Relaxed structures: Fm-3m PbTe(100) on P213 RuSi(100)

1 cell of PbTe(100) on 1 of RuSi(100), with [01-1] along [010]; the film is strained by +2.2% and +2.2% in the plane and −0.1% along its normal. The learned potential PET-MAD placed the film on the substrate, for up to three pairs of terminations. DFT then relaxed up to 6 Å on each side of the interface, with the rest of the substrate held and the rest of the film rigid, and the same atoms of each slab alone.

The interface (7 Pb, 20 Ru, 20 Si and 7 Te atoms), relaxed in r2SCAN+rVV10:
54
Lattice="4.7012 0 0 0 4.7012 0 0 0 57.6" pbc="T T F"
Ru 0.489 2.013 6.932
Si 2.884 2.802 6.963
Si 0.423 4.338 7.659
Ru 2.851 0.481 7.814
Ru 1.84 2.915 9.147
Si 4.277 1.938 9.153
Si 1.954 0.434 10.027
Ru 4.151 4.15 10.165
Ru 0.548 1.787 11.385
Si 2.766 2.766 11.538
Si 0.413 4.288 12.357
Ru 2.915 0.565 12.51
Ru 1.786 2.915 13.731
Si 4.288 1.938 13.883
Si 1.938 0.413 14.708
Ru 4.136 4.136 14.86
Ru 0.565 1.786 16.081
Si 2.763 2.763 16.233
Si 0.413 4.288 17.059
Ru 2.915 0.565 17.211
Ru 1.786 2.915 18.432
Si 4.288 1.938 18.584
Si 1.938 0.413 19.409
Ru 4.136 4.136 19.561
Ru 0.565 1.786 20.782
Si 2.763 2.763 20.934
Si 0.413 4.288 21.76
Ru 2.915 0.565 21.912
Ru 1.786 2.915 23.133
Si 4.288 1.938 23.285
Si 1.932 0.413 24.116
Ru 4.145 4.135 24.247
Ru 0.542 1.79 25.472
Si 2.743 2.791 25.625
Ru 2.878 0.564 26.507
Si 0.404 4.286 26.502
Ru 1.803 2.824 27.841
Si 4.257 1.959 28.009
Si 1.777 0.449 28.669
Ru 4.122 4.325 28.864
Pb 2.551 2.706 30.867
Te 0.264 0.296 31.306
Te 2.155 2.2 34.474
Pb 4.346 4.441 34.539
Pb 2.151 2.198 37.66
Te 4.502 4.549 37.66
Te 2.151 2.198 40.91
Pb 4.502 4.549 40.91
Pb 2.151 2.198 44.159
Te 4.502 4.549 44.159
Te 2.149 2.191 47.478
Pb 4.509 4.552 47.576
Pb 2.142 2.213 50.528
Te 4.496 4.548 50.674

The strained slab of Fm-3m PbTe(100) alone (7 Pb and 7 Te atoms), relaxed in r2SCAN+rVV10:
14
Lattice="4.7012 0 0 0 4.7012 0 0 0 33.6" pbc="T T F"
Te 4.546 4.446 7.041
Pb 2.037 2.199 7.173
Te 2.182 2.112 10.227
Pb 4.506 4.476 10.152
Pb 2.138 2.136 13.545
Te 4.489 4.486 13.545
Te 2.138 2.136 16.794
Pb 4.489 4.486 16.794
Pb 2.138 2.136 20.044
Te 4.489 4.486 20.044
Te 2.135 2.129 23.363
Pb 4.495 4.49 23.46
Pb 2.129 2.151 26.413
Te 4.483 4.485 26.559
